Relaxed structures from a DFT study of the reaction Si-H* + MoO2Cl2 → Si-MoO2Cl* + HCl (ligand exchange on a hydrogen-ended surface) on 4H-SiC(0001), with one H on each top Si atom

They can include metastable forms and reference structures, such as a clean host or a free molecule. Learned potentials proposed many of the starting structures, and made any amorphous part.

A slab (C48Cl2H24MoO2Si48), relaxed in r2SCAN+rVV10 with the first 36 atoms held:
125
Lattice="10.6518 0 0 -5.3259 9.2248 0 0 0 30" pbc="T T F"
H 0 0 6
H 5.326 0 6
H 2.663 1.537 6
H 7.989 1.537 6
H 0 3.075 6
H 5.326 3.075 6
H -2.663 4.612 6
H 2.663 4.612 6
H 0 6.15 6
H 5.326 6.15 6
H -2.663 7.687 6
H 2.663 7.687 6
C 0 0 7.098
C 5.326 0 7.098
C 2.663 1.537 7.098
C 7.989 1.537 7.098
C 0 3.075 7.098
C 5.326 3.075 7.098
C -2.663 4.612 7.098
C 2.663 4.612 7.098
C 0 6.15 7.098
C 5.326 6.15 7.098
C -2.663 7.687 7.098
C 2.663 7.687 7.098
Si 3.551 0 7.729
Si 8.877 0 7.729
Si 0.888 1.537 7.729
Si 6.214 1.537 7.729
Si -1.775 3.075 7.729
Si 3.551 3.075 7.729
Si 0.888 4.612 7.729
Si 6.213 4.612 7.729
Si -1.775 6.15 7.729
Si 3.551 6.15 7.729
Si -4.438 7.687 7.729
Si 0.888 7.687 7.729
C 3.551 0 9.616
C 8.877 0 9.616
C 0.888 1.538 9.616
C 6.214 1.537 9.616
C -1.775 3.075 9.616
C 3.551 3.075 9.616
C 0.888 4.612 9.617
C 6.214 4.612 9.616
C 3.551 6.15 9.616
C -1.775 6.15 9.616
C -4.438 7.687 9.616
C 0.888 7.687 9.616
Si 0 0 10.246
Si 5.326 0 10.246
Si 2.663 1.538 10.246
Si 7.989 1.537 10.245
Si 0 3.075 10.246
Si 5.326 3.075 10.245
Si -2.663 4.612 10.245
Si 2.663 4.612 10.246
Si 0 6.15 10.246
Si 5.326 6.15 10.245
Si -2.663 7.688 10.245
Si 2.663 7.687 10.246
C 0 0 12.129
C 5.326 0 12.128
C 2.663 1.538 12.129
C 7.989 1.537 12.128
C 0 3.075 12.129
C 5.326 3.075 12.128
C -2.663 4.613 12.128
C 2.663 4.612 12.129
C 5.326 6.15 12.129
C 0 6.15 12.129
C -2.663 7.688 12.129
C 2.663 7.688 12.129
Si 1.775 0.001 12.764
Si 7.101 0 12.764
Si -0.888 1.537 12.764
Si 4.438 1.538 12.763
Si 1.775 3.075 12.764
Si 7.102 3.075 12.762
Si -0.887 4.613 12.763
Si 4.438 4.612 12.763
Si 1.775 6.15 12.764
Si -3.55 6.15 12.762
Si -0.887 7.688 12.763
Si 4.438 7.688 12.763
C 1.775 0.001 14.656
C 7.101 0.001 14.655
C -0.887 1.537 14.657
C 4.438 1.538 14.654
C 1.776 3.076 14.657
C 7.102 3.075 14.653
C -0.887 4.612 14.656
C 4.438 4.612 14.655
C -3.549 6.15 14.654
C 1.775 6.15 14.655
C -0.887 7.688 14.656
C 4.438 7.687 14.655
Si 5.326 0.002 15.273
Si 2.664 1.538 15.273
Si 7.989 1.538 15.273
Si 0 3.075 15.273
Si 5.327 3.074 15.273
Si -2.663 4.611 15.27
Si 2.663 4.614 15.275
Si 5.326 6.149 15.262
Si 0 6.15 15.272
Si -2.662 7.688 15.27
Si 2.661 7.688 15.275
Si -5.326 9.224 15.274
H 5.324 0.007 16.764
H 2.665 1.538 16.764
H 7.988 1.539 16.763
H -0.001 3.076 16.764
H 5.334 3.071 16.761
H 2.663 4.618 16.765
H 7.986 4.61 16.761
H -0.001 6.15 16.763
H 5.331 6.15 16.753
H -2.663 7.689 16.761
H 2.66 7.687 16.763
H 5.327 9.219 16.765
O 4.469 4.379 18.998
O 3.983 7.031 19.131
Cl -3.547 6.212 19.429
Mo 4.92 5.797 19.772
Cl 4.485 5.605 21.97

A slab (C48ClH23MoO2Si48), relaxed in r2SCAN+rVV10 with the first 36 atoms held:
123
Lattice="10.6518 0 0 -5.3259 9.2248 0 0 0 30" pbc="T T F"
H 0 0 6
H 5.326 0 6
H 2.663 1.537 6
H 7.989 1.537 6
H 0 3.075 6
H 5.326 3.075 6
H -2.663 4.612 6
H 2.663 4.612 6
H 0 6.15 6
H 5.326 6.15 6
H -2.663 7.687 6
H 2.663 7.687 6
C 0 0 7.098
C 5.326 0 7.098
C 2.663 1.537 7.098
C 7.989 1.537 7.098
C 0 3.075 7.098
C 5.326 3.075 7.098
C -2.663 4.612 7.098
C 2.663 4.612 7.098
C 0 6.15 7.098
C 5.326 6.15 7.098
C -2.663 7.687 7.098
C 2.663 7.687 7.098
Si 3.551 0 7.729
Si 8.877 0 7.729
Si 0.888 1.537 7.729
Si 6.214 1.537 7.729
Si -1.775 3.075 7.729
Si 3.551 3.075 7.729
Si 0.888 4.612 7.729
Si 6.213 4.612 7.729
Si -1.775 6.15 7.729
Si 3.551 6.15 7.729
Si -4.438 7.687 7.729
Si 0.888 7.687 7.729
C 3.551 0 9.615
C 8.876 0 9.616
C 0.887 1.536 9.617
C 6.213 1.539 9.617
C -1.775 3.075 9.616
C 3.55 3.075 9.616
C 0.889 4.612 9.617
C 6.213 4.613 9.617
C -1.775 6.15 9.616
C 3.551 6.15 9.617
C 0.889 7.687 9.617
C 6.213 7.686 9.617
Si 5.326 0 10.244
Si 2.663 1.538 10.243
Si 7.989 1.537 10.244
Si 0 3.075 10.244
Si 5.325 3.077 10.247
Si -2.663 4.613 10.244
Si 2.665 4.613 10.248
Si 0.001 6.15 10.245
Si 5.325 6.15 10.249
Si -2.663 7.687 10.244
Si 2.665 7.687 10.248
Si 5.324 9.223 10.247
C 5.326 0 12.126
C 2.663 1.538 12.124
C 7.989 1.537 12.124
C 0 3.075 12.126
C 5.324 3.078 12.132
C -2.663 4.613 12.128
C 2.666 4.613 12.134
C 0 6.15 12.128
C 5.325 6.15 12.136
C -2.663 7.687 12.127
C 2.666 7.686 12.134
C 5.324 9.222 12.132
Si 1.775 0.002 12.757
Si 7.101 0 12.762
Si -0.888 1.538 12.76
Si 4.437 1.536 12.76
Si 1.776 3.075 12.762
Si 7.101 3.073 12.758
Si -0.887 4.612 12.761
Si 4.44 4.616 12.779
Si 1.775 6.15 12.766
Si 7.099 6.15 12.762
Si -0.887 7.687 12.761
Si 4.44 7.684 12.779
C 1.775 0.003 14.644
C -0.889 1.541 14.649
C 4.436 1.534 14.647
C 7.102 3.072 14.645
C 7.1 0.002 14.651
C 1.775 3.073 14.651
C -0.886 4.611 14.655
C 4.441 4.613 14.686
C 1.773 6.15 14.654
C -3.544 6.15 14.655
C -0.886 7.688 14.654
C 4.44 7.687 14.686
Si 0.004 0.013 15.272
Si 5.327 0.002 15.271
Si 2.664 1.538 15.269
Si 7.989 1.537 15.27
Si 0.001 3.073 15.271
Si 5.33 3.061 15.272
Si 2.652 4.611 15.281
Si 7.99 4.605 15.254
Si -0.001 6.15 15.274
Si 5.343 6.15 15.332
Si -2.661 7.695 15.253
Si 2.652 7.689 15.281
H 7.96 4.596 16.748
H -2.69 7.706 16.746
H 5.324 0.004 16.761
H 0.033 0.052 16.758
H 2.664 1.532 16.759
H 7.989 1.542 16.759
H 5.358 3.018 16.757
H -0.001 3.072 16.761
H 2.613 4.607 16.766
H -0.007 6.15 16.764
H 2.611 7.694 16.766
Mo 5.534 6.151 18.028
O 4.63 4.787 18.401
O 4.596 7.491 18.404
Cl -3.16 6.173 19.161

A slab (C48ClH23MoO2Si48), relaxed in r2SCAN+rVV10 with the first 36 atoms held:
123
Lattice="10.6518 0 0 -5.3259 9.2248 0 0 0 30" pbc="T T F"
H 0 0 6
H 5.326 0 6
H 2.663 1.537 6
H 7.989 1.537 6
H 0 3.075 6
H 5.326 3.075 6
H -2.663 4.612 6
H 2.663 4.612 6
H 0 6.15 6
H 5.326 6.15 6
H -2.663 7.687 6
H 2.663 7.687 6
C 0 0 7.098
C 5.326 0 7.098
C 2.663 1.537 7.098
C 7.989 1.537 7.098
C 0 3.075 7.098
C 5.326 3.075 7.098
C -2.663 4.612 7.098
C 2.663 4.612 7.098
C 0 6.15 7.098
C 5.326 6.15 7.098
C -2.663 7.687 7.098
C 2.663 7.687 7.098
Si 3.551 0 7.729
Si 8.877 0 7.729
Si 0.888 1.537 7.729
Si 6.214 1.537 7.729
Si -1.775 3.075 7.729
Si 3.551 3.075 7.729
Si 0.888 4.612 7.729
Si 6.213 4.612 7.729
Si -1.775 6.15 7.729
Si 3.551 6.15 7.729
Si -4.438 7.687 7.729
Si 0.888 7.687 7.729
C 3.55 -0.001 9.615
C 8.876 0 9.617
C 0.887 1.536 9.615
C 6.213 1.539 9.617
C -1.775 3.076 9.615
C 3.551 3.075 9.618
C 0.89 4.612 9.617
C 6.213 4.613 9.617
C -1.775 6.15 9.617
C 3.551 6.15 9.617
C 0.888 7.688 9.615
C 6.213 7.686 9.617
Si 0 -0.001 10.245
Si 5.326 0 10.243
Si 2.662 1.537 10.244
Si 7.989 1.539 10.244
Si 0 3.075 10.243
Si 5.325 3.077 10.249
Si -2.663 4.612 10.246
Si 2.665 4.613 10.249
Si 5.325 6.149 10.248
Si 0.001 6.15 10.244
Si -2.663 7.686 10.245
Si 2.663 7.687 10.246
C 5.325 0 12.123
C 2.662 1.536 12.125
C 7.989 1.539 12.126
C 0.001 3.074 12.123
C 5.325 3.078 12.136
C -2.663 4.612 12.129
C 2.667 4.613 12.136
C 5.325 6.149 12.134
C 0.002 6.15 12.126
C -2.664 7.686 12.13
C 2.663 7.687 12.129
C 5.325 9.223 12.13
Si 1.775 0 12.761
Si 7.1 0.002 12.757
Si -0.889 1.539 12.759
Si 4.437 1.537 12.761
Si 1.775 3.073 12.761
Si 7.101 3.075 12.767
Si -0.885 4.612 12.758
Si 4.441 4.617 12.782
Si 1.776 6.15 12.767
Si 7.099 6.148 12.765
Si -0.886 7.687 12.759
Si 4.438 7.684 12.765
C 7.098 0.006 14.643
C -0.89 1.541 14.65
C 4.434 1.534 14.647
C 1.775 3.07 14.647
C -0.881 4.612 14.643
C -0.883 7.687 14.65
C 7.101 3.076 14.659
C 4.441 4.616 14.693
C -3.547 6.147 14.661
C 1.776 6.15 14.659
C 4.434 7.689 14.661
C -3.552 9.222 14.656
Si 5.326 0.002 15.267
Si 10.646 0.005 15.258
Si 2.663 1.537 15.271
Si 7.987 1.537 15.272
Si 0.002 3.076 15.267
Si 5.325 3.061 15.284
Si -2.648 4.607 15.269
Si 2.652 4.605 15.284
Si 0 6.148 15.272
Si 5.335 6.165 15.322
Si -2.655 7.685 15.257
Si 2.652 7.697 15.27
H -2.655 7.665 16.75
H 5.327 0.001 16.757
H 2.662 1.536 16.761
H 7.992 1.528 16.761
H 5.315 3.008 16.767
H 0 3.079 16.757
H -2.603 4.611 16.753
H 2.611 4.571 16.767
H -0.011 6.147 16.761
H 2.631 7.737 16.754
H 5.304 9.22 16.75
Mo 5.41 6.296 18.011
O 6.118 4.816 18.367
O 3.775 6.173 18.371
Cl -4.262 7.982 19.155

A slab (C48ClH23MoO2Si48), relaxed in r2SCAN+rVV10 with the first 36 atoms held:
123
Lattice="10.6518 0 0 -5.3259 9.2248 0 0 0 30" pbc="T T F"
H 0 0 6
H 5.326 0 6
H 2.663 1.537 6
H 7.989 1.537 6
H 0 3.075 6
H 5.326 3.075 6
H -2.663 4.612 6
H 2.663 4.612 6
H 0 6.15 6
H 5.326 6.15 6
H -2.663 7.687 6
H 2.663 7.687 6
C 0 0 7.098
C 5.326 0 7.098
C 2.663 1.537 7.098
C 7.989 1.537 7.098
C 0 3.075 7.098
C 5.326 3.075 7.098
C -2.663 4.612 7.098
C 2.663 4.612 7.098
C 0 6.15 7.098
C 5.326 6.15 7.098
C -2.663 7.687 7.098
C 2.663 7.687 7.098
Si 3.551 0 7.729
Si 8.877 0 7.729
Si 0.888 1.537 7.729
Si 6.214 1.537 7.729
Si -1.775 3.075 7.729
Si 3.551 3.075 7.729
Si 0.888 4.612 7.729
Si 6.213 4.612 7.729
Si -1.775 6.15 7.729
Si 3.551 6.15 7.729
Si -4.438 7.687 7.729
Si 0.888 7.687 7.729
C 8.877 0 9.616
C 0.887 1.537 9.615
C 6.213 1.538 9.615
C -1.776 3.077 9.617
C 3.551 3.074 9.617
C 0.889 4.612 9.615
C 6.214 4.613 9.617
C -1.775 6.15 9.617
C 3.552 6.15 9.617
C -4.438 7.687 9.617
C 0.889 7.687 9.615
C -1.776 9.223 9.617
Si 0 0 10.246
Si 5.326 0 10.243
Si 2.662 1.537 10.244
Si 7.988 1.539 10.244
Si 0 3.075 10.243
Si 5.326 3.075 10.246
Si -2.664 4.614 10.249
Si 2.664 4.612 10.246
Si 0.001 6.15 10.244
Si 5.327 6.15 10.248
Si -2.664 7.685 10.249
Si 2.664 7.687 10.245
C 0 0 12.129
C 2.661 1.536 12.126
C 7.988 1.539 12.126
C 0 3.076 12.124
C 5.326 3.075 12.129
C -2.665 4.615 12.136
C 2.665 4.612 12.13
C 0.002 6.15 12.125
C 5.327 6.15 12.134
C -2.665 7.685 12.136
C 2.665 7.687 12.129
C 0 9.224 12.123
Si 1.775 0 12.767
Si 7.1 0.002 12.758
Si -0.889 1.54 12.759
Si 4.437 1.535 12.757
Si 1.775 3.074 12.76
Si 7.101 3.075 12.767
Si -0.886 4.613 12.761
Si 4.441 4.613 12.766
Si 1.776 6.15 12.761
Si 7.096 6.15 12.782
Si -0.886 7.686 12.76
Si 4.441 7.686 12.765
C 7.099 0.005 14.649
C -0.89 1.544 14.645
C 4.435 1.53 14.642
C -0.883 4.614 14.648
C -0.882 7.685 14.646
C 1.775 -0.001 14.66
C 1.774 3.071 14.651
C 7.101 3.076 14.659
C 4.439 4.607 14.661
C 1.779 6.15 14.656
C 7.097 6.15 14.693
C 4.439 7.692 14.66
Si -0.003 0.014 15.27
Si 2.665 1.536 15.272
Si 7.99 1.539 15.272
Si -0.001 3.077 15.269
Si 5.323 3.059 15.269
Si -2.652 4.607 15.284
Si 2.662 4.606 15.258
Si 0.001 6.15 15.271
Si 5.308 6.15 15.322
Si -2.65 7.694 15.284
Si 2.661 7.696 15.256
Si -0.001 9.223 15.267
H 2.675 7.707 16.748
H 10.623 0.048 16.755
H 2.672 1.543 16.761
H 7.996 1.53 16.761
H 5.297 3.017 16.753
H 0.001 3.077 16.759
H -2.603 4.589 16.768
H 2.679 4.599 16.752
H 0.002 6.151 16.761
H -2.597 7.713 16.766
H 0.001 9.222 16.757
Mo 5.152 6.149 18.01
O 6.039 4.769 18.367
O 6.116 7.475 18.368
Cl 3.2 6.2 19.15

A slab (C48ClH23MoO2Si48), relaxed in r2SCAN+rVV10 with the first 36 atoms held:
123
Lattice="10.6518 0 0 -5.3259 9.2248 0 0 0 30" pbc="T T F"
H 0 0 6
H 5.326 0 6
H 2.663 1.537 6
H 7.989 1.537 6
H 0 3.075 6
H 5.326 3.075 6
H -2.663 4.612 6
H 2.663 4.612 6
H 0 6.15 6
H 5.326 6.15 6
H -2.663 7.687 6
H 2.663 7.687 6
C 0 0 7.098
C 5.326 0 7.098
C 2.663 1.537 7.098
C 7.989 1.537 7.098
C 0 3.075 7.098
C 5.326 3.075 7.098
C -2.663 4.612 7.098
C 2.663 4.612 7.098
C 0 6.15 7.098
C 5.326 6.15 7.098
C -2.663 7.687 7.098
C 2.663 7.687 7.098
Si 3.551 0 7.729
Si 8.876 0 7.729
Si 0.888 1.537 7.729
Si 6.214 1.537 7.729
Si -1.775 3.075 7.729
Si 3.551 3.075 7.729
Si 0.888 4.612 7.729
Si 6.214 4.612 7.729
Si -1.775 6.15 7.729
Si 3.551 6.15 7.729
Si -4.438 7.687 7.729
Si 0.888 7.687 7.729
C 3.551 -0.001 9.616
C 8.877 0 9.618
C 0.887 1.536 9.617
C 6.213 1.538 9.616
C -1.776 3.076 9.616
C 3.551 3.075 9.617
C 0.889 4.612 9.616
C 6.213 4.613 9.618
C -1.775 6.15 9.617
C 3.551 6.15 9.618
C -4.438 7.687 9.618
C 0.89 7.687 9.617
Si 5.327 0 10.243
Si 2.663 1.536 10.244
Si 7.989 1.538 10.244
Si 0 3.075 10.243
Si 5.326 3.076 10.246
Si -2.663 4.613 10.246
Si 2.664 4.613 10.246
Si 0.002 6.149 10.244
Si 5.326 6.151 10.248
Si -2.663 7.687 10.246
Si 2.666 7.687 10.249
Si 5.325 9.222 10.249
C 5.327 0 12.124
C 2.663 1.535 12.126
C 7.988 1.539 12.126
C -0.001 3.074 12.124
C 5.325 3.076 12.13
C -2.664 4.614 12.13
C 2.663 4.613 12.13
C 0.002 6.149 12.126
C 5.326 6.151 12.134
C -2.663 7.687 12.13
C 2.667 7.687 12.136
C 5.325 9.221 12.136
Si 1.775 0 12.767
Si 7.102 0.002 12.761
Si -0.889 1.538 12.761
Si 4.438 1.536 12.759
Si 1.774 3.072 12.758
Si 7.101 3.075 12.762
Si -0.886 4.612 12.759
Si 4.438 4.615 12.766
Si 1.776 6.15 12.767
Si -3.553 6.152 12.766
Si -0.885 7.687 12.758
Si 4.441 7.683 12.782
C 7.101 0.005 14.647
C 9.76 1.541 14.647
C 1.772 3.069 14.644
C -0.883 4.612 14.65
C -0.88 7.687 14.644
C 1.775 -0.001 14.66
C 4.436 1.534 14.65
C 7.1 3.078 14.657
C 4.434 4.61 14.661
C 1.776 6.15 14.66
C -3.546 6.153 14.661
C 4.441 7.683 14.693
Si 0 0.013 15.284
Si 2.662 1.538 15.272
Si 7.989 1.538 15.271
Si 0 3.073 15.267
Si 5.32 3.069 15.258
Si -2.655 4.615 15.258
Si 2.652 4.603 15.27
Si 5.335 6.135 15.322
Si 0.001 6.151 15.272
Si -2.649 7.692 15.27
Si 2.652 7.694 15.284
Si 0.002 9.224 15.267
H -0.01 0.066 16.767
H 2.666 1.547 16.762
H 7.988 1.539 16.762
H 0.002 3.074 16.757
H 5.304 3.079 16.75
H -2.656 4.634 16.75
H 2.632 4.562 16.754
H -0.01 6.152 16.762
H -2.604 7.689 16.754
H 2.611 7.729 16.767
H 0 9.223 16.757
Mo 5.411 6.001 18.012
O 3.776 6.126 18.37
O 6.12 7.481 18.37
Cl 6.387 4.312 19.152

A slab (C48ClH23MoO2Si48), relaxed in r2SCAN+rVV10 with the first 36 atoms held:
123
Lattice="10.6518 0 0 -5.3259 9.2248 0 0 0 30" pbc="T T F"
H 0 0 6
H 5.326 0 6
H 2.663 1.537 6
H 7.989 1.537 6
H 0 3.075 6
H 5.326 3.075 6
H -2.663 4.612 6
H 2.663 4.612 6
H 0 6.15 6
H 5.326 6.15 6
H -2.663 7.687 6
H 2.663 7.687 6
C 0 0 7.098
C 5.326 0 7.098
C 2.663 1.537 7.098
C 7.989 1.537 7.098
C 0 3.075 7.098
C 5.326 3.075 7.098
C -2.663 4.612 7.098
C 2.663 4.612 7.098
C 0 6.15 7.098
C 5.326 6.15 7.098
C -2.663 7.687 7.098
C 2.663 7.687 7.098
Si 3.551 0 7.729
Si 8.877 0 7.729
Si 0.888 1.537 7.729
Si 6.214 1.537 7.729
Si -1.775 3.075 7.729
Si 3.551 3.075 7.729
Si 0.888 4.612 7.729
Si 6.213 4.612 7.729
Si -1.775 6.15 7.729
Si 3.551 6.15 7.729
Si -4.438 7.687 7.729
Si 0.888 7.687 7.729
C 3.551 0 9.616
C 8.877 0 9.617
C 0.888 1.537 9.616
C 6.214 1.537 9.616
C -1.775 3.075 9.616
C 3.551 3.075 9.617
C 0.888 4.612 9.616
C 6.214 4.612 9.617
C -1.775 6.15 9.617
C 3.551 6.15 9.617
C -4.438 7.687 9.617
C 0.888 7.687 9.616
Si 0 0 10.246
Si 5.326 0 10.246
Si 2.663 1.537 10.246
Si 7.989 1.538 10.246
Si 0 3.075 10.246
Si 5.326 3.074 10.246
Si -2.663 4.612 10.245
Si 2.663 4.612 10.246
Si 0 6.15 10.246
Si 5.326 6.15 10.245
Si -2.663 7.687 10.246
Si 2.663 7.688 10.246
C 0 0 12.13
C 5.326 0 12.129
C 2.663 1.537 12.129
C 7.989 1.538 12.129
C 0 3.075 12.128
C 5.326 3.074 12.129
C -2.662 4.612 12.129
C 2.663 4.612 12.129
C 0.001 6.15 12.128
C 5.326 6.15 12.13
C -2.662 7.687 12.129
C 2.663 7.688 12.129
Si 1.775 0 12.765
Si 7.101 0.001 12.764
Si -0.888 1.538 12.764
Si 4.438 1.537 12.764
Si 1.775 3.074 12.764
Si 7.101 3.075 12.765
Si -0.886 4.612 12.763
Si 4.437 4.61 12.762
Si -3.548 6.149 12.761
Si 1.775 6.15 12.765
Si -0.887 7.687 12.764
Si 4.437 7.689 12.762
C 1.775 0 14.658
C 7.101 0.001 14.654
C -0.887 1.537 14.655
C 4.438 1.538 14.655
C 1.776 3.075 14.655
C 7.102 3.075 14.657
C -0.887 4.613 14.653
C 4.44 4.615 14.656
C 7.099 6.149 14.656
C 1.775 6.15 14.657
C -0.888 7.687 14.655
C 4.438 7.687 14.657
Si 5.325 6.152 15.236
Si 0.001 0.003 15.276
Si 5.326 0.001 15.274
Si 2.664 1.539 15.276
Si 7.989 1.537 15.275
Si 0 3.075 15.274
Si 5.327 3.073 15.276
Si -2.659 4.61 15.275
Si 2.661 4.612 15.276
Si -0.001 6.15 15.275
Si -2.662 7.689 15.274
Si 2.659 7.689 15.276
H -0.002 0.009 16.766
H 5.326 0.001 16.763
H 2.664 1.539 16.765
H 7.99 1.535 16.765
H 0 3.076 16.763
H 5.322 3.066 16.765
H -2.647 4.611 16.765
H 2.657 4.605 16.765
H -0.003 6.149 16.764
H -2.653 7.687 16.764
H 2.652 7.697 16.765
O 5.322 6.173 16.89
Mo 5.437 5.934 18.726
O 4.447 4.79 19.405
Cl -3.67 6.827 20.069

A slab (C48ClH23MoO2Si48, net moment 2 μB), relaxed in r2SCAN+rVV10 with the first 36 atoms held:
123
Lattice="10.6518 0 0 -5.3259 9.2248 0 0 0 30" pbc="T T F"
H 0 0 6
H 5.326 0 6
H 2.663 1.537 6
H 7.989 1.537 6
H 0 3.075 6
H 5.326 3.075 6
H -2.663 4.612 6
H 2.663 4.612 6
H 0 6.15 6
H 5.326 6.15 6
H -2.663 7.687 6
H 2.663 7.687 6
C 0 0 7.098
C 5.326 0 7.098
C 2.663 1.537 7.098
C 7.989 1.537 7.098
C 0 3.075 7.098
C 5.326 3.075 7.098
C -2.663 4.612 7.098
C 2.663 4.612 7.098
C 0 6.15 7.098
C 5.326 6.15 7.098
C -2.663 7.687 7.098
C 2.663 7.687 7.098
Si 3.551 0 7.729
Si 8.877 0 7.729
Si 0.888 1.537 7.729
Si 6.214 1.537 7.729
Si -1.775 3.075 7.729
Si 3.551 3.075 7.729
Si 0.888 4.612 7.729
Si 6.213 4.612 7.729
Si -1.775 6.15 7.729
Si 3.551 6.15 7.729
Si -4.438 7.687 7.729
Si 0.888 7.687 7.729
C 3.551 0.001 9.616
C 8.876 0 9.617
C 0.887 1.537 9.617
C 6.214 1.537 9.616
C -1.775 3.074 9.616
C 3.55 3.075 9.616
C 0.887 4.612 9.617
C 6.214 4.612 9.616
C 3.55 6.15 9.617
C -1.775 6.15 9.616
C -4.438 7.688 9.616
C 0.888 7.687 9.617
Si -0.001 -0.001 10.247
Si 5.326 0 10.246
Si 2.663 1.537 10.246
Si 7.989 1.537 10.245
Si 0 3.075 10.247
Si 5.325 3.075 10.244
Si -2.662 4.612 10.243
Si 2.662 4.612 10.246
Si 0 6.149 10.246
Si 5.325 6.15 10.245
Si -2.662 7.688 10.244
Si 2.663 7.687 10.248
C 5.327 0 12.128
C 10.651 -0.001 12.131
C 2.662 1.538 12.129
C 7.989 1.537 12.128
C 0 3.075 12.131
C 5.325 3.075 12.128
C -2.662 4.612 12.126
C 2.662 4.612 12.13
C 0.001 6.149 12.131
C 5.325 6.15 12.127
C -2.662 7.689 12.126
C 2.664 7.687 12.133
Si 1.775 0.001 12.765
Si 7.102 0 12.766
Si -0.888 1.537 12.766
Si 4.437 1.536 12.762
Si 1.775 3.075 12.766
Si 7.101 3.074 12.757
Si -0.888 4.612 12.765
Si 4.437 4.613 12.762
Si 1.776 6.15 12.768
Si -3.55 6.152 12.754
Si -0.887 7.688 12.763
Si 4.439 7.686 12.77
C -3.552 6.154 14.64
C 1.775 0.001 14.656
C 7.103 0 14.657
C -0.888 1.536 14.657
C 4.437 1.536 14.654
C 1.774 3.076 14.657
C 7.1 3.074 14.651
C -0.89 4.612 14.664
C 4.44 4.616 14.653
C 1.774 6.149 14.661
C -0.886 7.688 14.653
C 4.442 7.681 14.668
Si 7.98 4.617 15.242
Si 0.001 -0.001 15.282
Si 5.327 0 15.275
Si 2.662 1.538 15.276
Si 7.99 1.537 15.274
Si 0 3.072 15.278
Si 5.323 3.074 15.258
Si 2.663 4.612 15.278
Si 5.333 6.146 15.27
Si -0.001 6.154 15.281
Si -2.661 7.69 15.268
Si 2.663 7.686 15.283
H 0.003 0.019 16.77
H 5.324 0.001 16.764
H 2.666 1.539 16.766
H 7.984 1.549 16.764
H -0.002 3.072 16.768
H 5.338 3.073 16.754
H 2.662 4.6 16.767
H 7.922 4.623 16.758
H -0.007 6.155 16.77
H -2.652 7.685 16.756
H 2.647 7.697 16.771
O 5.382 6.127 16.904
Mo 6.144 5.23 18.426
O 5.275 4.125 19.312
Cl -2.63 6.072 19.418
